Relaxed structures from a DFT study of these cases:
- pseudomorphic V on Nb(110)
- V (Im-3m)

They can include metastable forms and reference structures, such as a clean host or a free molecule. Learned potentials proposed many of the starting structures, and made any amorphous part.

Whole layers (Nb8V, net moment 2.2 μB), relaxed in r2SCAN+rVV10 with the first 2 atoms held:
9
Lattice="2.8524 0 0 1.9016 2.6893 0 0 0 38.3" pbc="T T F"
Nb 0 0 2
Nb 0.951 1.345 4.329
Nb 2.852 0.001 6.651
Nb 3.802 1.346 8.977
Nb 2.851 0.001 11.308
Nb 3.801 1.347 13.634
Nb 2.85 0.003 15.961
Nb 3.801 1.35 18.341
V 2.85 0.006 20.373

Whole layers (Nb8V, net moment 1 μB), relaxed in PBEsol with the first 2 atoms held:
9
Lattice="2.8331 0 0 1.8887 2.6711 0 0 0 38.0407" pbc="T T F"
Nb 0 0 1.986
Nb 0.944 1.336 4.3
Nb 1.89 2.67 6.613
Nb 0.947 1.334 8.921
Nb 1.892 2.669 11.236
Nb 0.947 1.333 13.547
Nb 1.891 2.667 15.845
Nb 0.946 1.33 18.197
V 1.889 2.663 20.125

Whole layers (Nb8V, net moment 1.1 μB), relaxed in rev-vdW-DF2 with the first 2 atoms held:
9
Lattice="2.8514 0 0 1.9009 2.6883 0 0 0 38.2862" pbc="T T F"
Nb 0 0 1.999
Nb 0.951 1.344 4.327
Nb 1.9 2.688 6.656
Nb 0.949 1.342 8.978
Nb 1.898 2.684 11.307
Nb 0.946 1.338 13.634
Nb 1.896 2.681 15.946
Nb 0.945 1.336 18.314
V 1.894 2.679 20.261

Whole layers (Nb8V, net moment 1.8 μB), relaxed in RPBE with the first 2 atoms held:
9
Lattice="2.8831 0 0 1.9221 2.7182 0 0 0 38.7117" pbc="T T F"
Nb 0 0 2.022
Nb 0.961 1.359 4.376
Nb 2.883 0 6.724
Nb 3.844 1.36 9.072
Nb 2.883 0.001 11.428
Nb 3.844 1.36 13.78
Nb 2.883 0.002 16.124
Nb 3.845 1.361 18.524
V 2.884 0.003 20.532

Whole layers (Nb8V2, net moment 1.5 μB), relaxed in r2SCAN+rVV10 with the first 2 atoms held:
10
Lattice="2.8524 0 0 1.9016 2.6893 0 0 0 38.3" pbc="T T F"
Nb 0 0 2
Nb 0.951 1.345 4.329
Nb 1.901 2.688 6.649
Nb 3.801 1.343 8.979
Nb 4.751 2.687 11.302
Nb 3.801 1.343 13.635
Nb 4.751 2.687 15.966
Nb 3.8 1.342 18.292
V 4.75 2.687 20.43
V 3.797 1.344 22.241

Whole layers (Nb8V2), relaxed in PBEsol with the first 2 atoms held:
10
Lattice="2.8331 0 0 1.8887 2.6711 0 0 0 38.0407" pbc="T T F"
Nb 0 0 1.987
Nb 0.944 1.336 4.3
Nb 1.89 2.67 6.611
Nb 0.949 1.337 8.925
Nb 0.006 0.003 11.232
Nb 0.953 1.34 13.549
Nb 0.009 0.004 15.867
Nb 0.956 1.342 18.156
V 0.012 0.007 20.282
V 0.957 1.343 21.955

Whole layers (Nb8V2), relaxed in rev-vdW-DF2 with the first 2 atoms held:
10
Lattice="2.8514 0 0 1.9009 2.6883 0 0 0 38.2862" pbc="T T F"
Nb 0 0 1.999
Nb 0.951 1.344 4.327
Nb 1.899 2.685 6.653
Nb 0.949 1.339 8.981
Nb 1.899 2.682 11.304
Nb 0.948 1.337 13.634
Nb 1.899 2.681 15.967
Nb 0.948 1.336 18.271
V 1.9 2.682 20.409
V 0.95 1.338 22.09

Whole layers (Nb8V2, net moment 1 μB), relaxed in RPBE with the first 2 atoms held:
10
Lattice="2.8831 0 0 1.9221 2.7182 0 0 0 38.7117" pbc="T T F"
Nb 0 0 2.021
Nb 0.961 1.359 4.376
Nb 0.001 0.001 6.722
Nb 0.963 1.36 9.075
Nb 0.003 0.001 11.423
Nb 0.966 1.36 13.78
Nb 0.005 0.001 16.14
Nb 0.968 1.361 18.476
V 0.008 0.003 20.649
V 0.97 1.363 22.406

Whole layers (Nb8V3, net moment 2.2 μB), relaxed in r2SCAN+rVV10 with the first 2 atoms held:
11
Lattice="2.8524 0 0 1.9016 2.6893 0 0 0 38.3" pbc="T T F"
Nb 0 0 2
Nb 0.951 1.345 4.329
Nb 0 0 6.651
Nb 0.951 1.345 8.979
Nb 4.753 2.689 11.305
Nb 3.801 1.343 13.637
Nb 4.751 2.687 15.963
Nb 3.799 1.342 18.317
V 4.75 2.686 20.382
V 3.798 1.342 22.246
V 4.749 2.687 24.052

Whole layers (Nb8V3), relaxed in PBEsol with the first 2 atoms held:
11
Lattice="2.8331 0 0 1.8887 2.6711 0 0 0 38.0407" pbc="T T F"
Nb 0 0 1.987
Nb 0.944 1.336 4.3
Nb 1.887 2.669 6.613
Nb 3.774 1.332 8.923
Nb 4.717 2.665 11.236
Nb 3.771 1.328 13.55
Nb 4.713 2.66 15.865
Nb 3.766 1.321 18.2
V 4.71 2.655 20.231
V 3.766 1.32 22.067
V 4.709 2.655 23.748

Whole layers (Nb8V3), relaxed in rev-vdW-DF2 with the first 2 atoms held:
11
Lattice="2.8514 0 0 1.9009 2.6883 0 0 0 38.2862" pbc="T T F"
Nb 0 0 1.999
Nb 0.951 1.344 4.327
Nb 0 0 6.656
Nb 0.95 1.343 8.98
Nb 1.9 2.686 11.308
Nb 0.949 1.341 13.637
Nb 1.9 2.685 15.965
Nb 0.95 1.341 18.316
V 1.901 2.685 20.357
V 0.951 1.341 22.201
V 1.902 2.685 23.891

Whole layers (Nb8V3, net moment 1.3 μB), relaxed in RPBE with the first 2 atoms held:
11
Lattice="2.8831 0 0 1.9221 2.7182 0 0 0 38.7117" pbc="T T F"
Nb 0 0 2.021
Nb 0.961 1.359 4.376
Nb 0 0 6.723
Nb 0.96 1.357 9.074
Nb 1.921 2.714 11.426
Nb 0.96 1.355 13.78
Nb 1.922 2.715 16.132
Nb 0.962 1.356 18.514
V 1.925 2.716 20.596
V 0.963 1.355 22.494
V 1.924 2.714 24.255

Whole layers (Nb8V), relaxed in r2SCAN+rVV10 with the first 2 atoms held:
9
Lattice="2.8524 0 0 1.9016 2.6893 0 0 0 38.3" pbc="T T F"
Nb 0 0 2
Nb 0.951 1.345 4.329
Nb 1.901 2.688 6.652
Nb 3.801 1.342 8.977
Nb 4.75 2.684 11.305
Nb 3.797 1.337 13.639
Nb 4.746 2.68 15.951
V 3.794 1.334 18.04
Nb 4.744 2.678 19.994

Whole layers (Nb8V), relaxed in PBEsol with the first 2 atoms held:
9
Lattice="2.8331 0 0 1.8887 2.6711 0 0 0 38.0407" pbc="T T F"
Nb 0 0 1.986
Nb 0.944 1.336 4.3
Nb 0.001 0.001 6.613
Nb 0.946 1.337 8.919
Nb 0.002 0.002 11.231
Nb 0.948 1.338 13.548
Nb 0.003 0.002 15.843
V 0.947 1.337 17.931
Nb 0.002 0.002 19.879

Whole layers (Nb8V), relaxed in rev-vdW-DF2 with the first 2 atoms held:
9
Lattice="2.8514 0 0 1.9009 2.6883 0 0 0 38.2862" pbc="T T F"
Nb 0 0 1.999
Nb 0.951 1.344 4.327
Nb 1.9 2.686 6.656
Nb 0.948 1.34 8.977
Nb 1.897 2.681 11.303
Nb 0.945 1.334 13.635
Nb 1.895 2.676 15.945
V 0.943 1.331 18.042
Nb 1.894 2.675 20.001

Whole layers (Nb8V), relaxed in RPBE with the first 2 atoms held:
9
Lattice="2.8831 0 0 1.9221 2.7182 0 0 0 38.7117" pbc="T T F"
Nb 0 0 2.022
Nb 0.961 1.359 4.376
Nb 1.922 2.717 6.724
Nb 0.961 1.358 9.071
Nb 0.001 0 11.424
Nb 0.963 1.36 13.784
Nb 0.003 0.001 16.118
V 0.964 1.36 18.255
Nb 0.003 0 20.236
